Relaxed surfaces of Mg4Te3Se (P-4m2)

Miller indices refer to the conventional cell with roughly a = 4.5 Å, c = 12.6 Å. A slab's termination, or an adsorbate's site, needn't be the most stable one. Unless it was free, the lattice is the bulk crystal's, which may come from another functional.

A (100) slab (12 Mg, 3 Se and 9 Te atoms), relaxed in r2SCAN+rVV10 with the first 8 atoms held:
24
Lattice="4.4761 0 0 0 12.5332 0 0 0 25.5103" pbc="T T F"
Te 0 0 11.636
Mg 2.238 1.647 11.636
Se 0 6.267 11.636
Mg 2.238 7.612 11.636
Te 2.238 3.287 13.874
Mg 0 4.921 13.874
Te 2.238 9.246 13.874
Mg 0 10.887 13.874
Te 0 12.366 6.906
Se 0 6.185 7.209
Mg 2.238 1.183 7.593
Mg 2.238 7.275 7.595
Mg 0 10.96 9.292
Te 2.238 3.258 9.383
Mg 0 4.903 9.41
Te 2.238 9.313 9.422
Se 0 6.349 16.011
Te 0 0.008 16.129
Mg 2.238 1.689 16.218
Mg 2.238 7.689 16.209
Mg 0 4.498 17.74
Mg 0 10.43 17.89
Te 2.238 3.203 18.531
Te 2.238 9.075 18.597

A (114) slab (20 Mg, 5 Se and 15 Te atoms), relaxed in r2SCAN+rVV10:
40
Lattice="6.3302 0 0 0 17.8148 0 0 0 23.541" pbc="T T F"
Te 3.243 6.473 6.999
Te 3.201 11.071 6.959
Te 3.196 15.652 7.196
Se 3.142 1.993 7.461
Mg 1.938 8.766 7.644
Mg 1.919 13.333 7.742
Mg 2.032 4.191 7.824
Mg 1.753 17.8 7.981
Mg 4.602 11.082 9.342
Mg 4.622 6.532 9.393
Mg 4.653 1.932 9.509
Te 6.212 4.247 9.518
Te 6.219 8.811 9.461
Te 6.183 13.365 9.537
Mg 4.556 15.632 9.605
Se 6.201 17.664 9.687
Mg 1.469 8.845 11.745
Te 3.081 11.126 11.704
Mg 1.459 17.551 11.748
Te 3.081 2.01 11.836
Mg 1.469 4.291 11.796
Te 3.097 6.568 11.77
Mg 1.459 13.4 11.793
Se 3.051 15.476 11.77
Se 6.201 13.287 13.854
Mg 4.556 15.319 13.936
Te 6.212 8.89 14.023
Mg 4.653 11.205 14.032
Te 6.183 17.586 14.004
Te 6.219 4.325 14.08
Mg 4.622 6.604 14.148
Mg 4.602 2.054 14.199
Mg 1.753 13.151 15.56
Mg 2.032 8.945 15.717
Mg 1.919 17.618 15.799
Mg 1.938 4.37 15.897
Se 3.142 11.143 16.08
Te 3.196 15.299 16.345
Te 3.243 6.663 16.542
Te 3.201 2.065 16.582

A (113) slab (40 Mg, 10 Se and 30 Te atoms), relaxed in r2SCAN+rVV10 with the first 32 atoms held:
80
Lattice="12.6604 0 0 3.1651 15.7239 0 0 0 26.9341" pbc="T T F"
Se 3.165 3.084 11.211
Se 9.495 3.084 11.211
Mg 1.583 1.055 11.66
Mg 7.913 1.055 11.66
Te 6.33 14.522 11.935
Te 12.66 14.522 11.935
Mg 4.748 12.258 12.206
Mg 11.078 12.258 12.206
Te 6.33 9.99 12.473
Te 12.66 9.99 12.473
Mg 4.748 7.722 12.74
Mg 11.078 7.722 12.74
Te 6.33 5.458 13.01
Te 12.66 5.458 13.01
Mg 4.748 3.201 13.285
Mg 11.078 3.201 13.285
Se 6.33 1.172 13.734
Se 12.66 1.172 13.734
Mg 7.913 14.868 14.183
Mg 14.243 14.868 14.183
Te 3.165 12.61 14.458
Te 9.495 12.61 14.458
Mg 7.913 10.347 14.728
Mg 14.243 10.347 14.728
Te 3.165 8.079 14.996
Te 9.495 8.079 14.996
Mg 1.583 5.81 15.263
Mg 7.913 5.81 15.263
Te 3.165 3.547 15.533
Te 9.495 3.547 15.533
Mg 1.583 1.289 15.808
Mg 7.913 1.289 15.808
Te 13.284 13.951 7.085
Te 6.001 13.904 7.379
Te 12.916 9.407 7.733
Te 6.698 9.19 7.767
Mg 3.298 14.09 8.096
Mg 11.858 11.874 8.184
Mg 5.345 11.446 8.296
Se 12.831 5.056 8.648
Se 6.449 4.859 8.704
Mg 11.675 7.269 8.8
Mg 5.373 7.103 8.85
Te 6.606 0.627 9.244
Te 12.535 0.85 9.411
Mg 13.115 15.37 9.36
Mg 11.375 3.279 9.518
Mg 7.817 14.302 9.509
Mg 5.154 2.917 9.567
Te 9.583 12.047 9.828
Te 3.187 11.945 9.964
Mg 14.24 9.709 10.129
Mg 8.008 9.73 10.151
Te 3.186 7.44 10.481
Te 9.519 7.401 10.486
Mg 7.931 5.12 10.746
Mg 1.641 5.153 10.736
Se 6.374 15.02 16.24
Se 12.682 14.992 16.201
Mg 11.239 12.883 16.693
Mg 4.811 12.987 16.721
Te 6.363 10.704 16.968
Te 12.76 10.543 17.106
Mg 11.657 3.83 17.282
Mg 5.171 3.571 17.383
Mg 11.014 8.265 17.416
Te 6.141 6.078 17.481
Mg 3.536 7.271 17.61
Te 12.982 6.204 17.701
Mg 8.342 15.053 17.863
Mg 14.598 15.081 17.882
Te 12.884 1.622 18.212
Te 6.645 1.56 18.276
Mg 8.641 11.094 18.505
Mg 2.474 10.842 18.606
Mg 6.472 8.54 18.814
Se 3.31 13.193 18.753
Se 9.801 13.251 18.757
Te 9.19 8.663 19.528
Te 3.806 8.775 19.826

A (201) slab (20 Mg, 5 Se and 15 Te atoms), relaxed in r2SCAN+rVV10 with the first 16 atoms held:
40
Lattice="4.4761 0 0 0 25.4629 0 0 0 25.0995" pbc="T T F"
Te 0 24.676 10.465
Mg 2.238 0.834 10.754
Te 2.238 15.181 11.043
Mg 0 16.789 11.33
Se 0 5.382 11.566
Mg 2.238 6.707 11.803
Te 2.238 21.046 12.09
Mg 0 22.662 12.379
Te 0 11.551 12.668
Mg 2.238 13.172 12.957
Te 2.238 2.056 13.246
Mg 0 3.664 13.533
Se 0 17.72 13.77
Mg 2.238 19.045 14.006
Te 2.238 7.921 14.293
Mg 0 9.537 14.582
Se 0 6.053 7.307
Te 2.238 21.645 7.494
Mg 2.238 6.942 7.874
Te 0 12.276 7.983
Mg 0 22.816 8.4
Te 2.238 2.671 8.772
Mg 2.238 13.493 8.872
Mg 0 4.174 9.078
Se 0 18.425 9.492
Mg 2.238 19.685 9.467
Te 2.238 8.797 9.974
Mg 0 10.401 9.994
Te 0 23.835 14.951
Mg 0 15.751 15.204
Mg 2.238 25.451 15.209
Te 2.238 14.272 15.658
Mg 2.238 5.715 15.781
Se 0 4.58 16.06
Mg 0 21.361 16.157
Te 2.238 19.903 16.667
Mg 2.238 11.767 16.816
Mg 0 2.282 17.205
Te 0 10.359 17.266
Te 2.238 0.983 17.847
